Relaxed crystal structures

HgCdS2 (P3m1), relaxed in r2SCAN+rVV10:
{"group": "P3m1", "cell": {"a": 4.159, "c": 6.765}, "sites": [["Hg", "1a", 0, 0, 0], ["Cd", "1b", "1/3", "2/3", 0.497], ["S", "1a", 0, 0, 0.378], ["S", "1b", "1/3", "2/3", 0.8727]]}

Hg4CdS5 (P3m1), relaxed in r2SCAN+rVV10:
{"group": "P3m1", "cell": {"a": 4.165, "c": 33.946}, "sites": [["Hg", "1a", 0, 0, 0], ["Hg", "1a", 0, 0, 0.1988], ["Hg", "1a", 0, 0, 0.3979], ["Hg", "1a", 0, 0, 0.5987], ["Hg", "1a", 0, 0, 0.7994], ["Hg", "1b", "1/3", "2/3", 0.4984], ["Hg", "1b", "1/3", "2/3", 0.6991], ["Hg", "1b", "1/3", "2/3", 0.8998], ["Cd", "1b", "1/3", "2/3", 0.1], ["Cd", "1b", "1/3", "2/3", 0.2989], ["S", "1a", 0, 0, 0.1235], ["S", "1a", 0, 0, 0.3225], ["S", "1a", 0, 0, 0.5233], ["S", "1a", 0, 0, 0.724], ["S", "1a", 0, 0, 0.9247], ["S", "1b", "1/3", "2/3", 0.025], ["S", "1b", "1/3", "2/3", 0.224], ["S", "1b", "1/3", "2/3", 0.423], ["S", "1b", "1/3", "2/3", 0.6237], ["S", "1b", "1/3", "2/3", 0.8244]]}
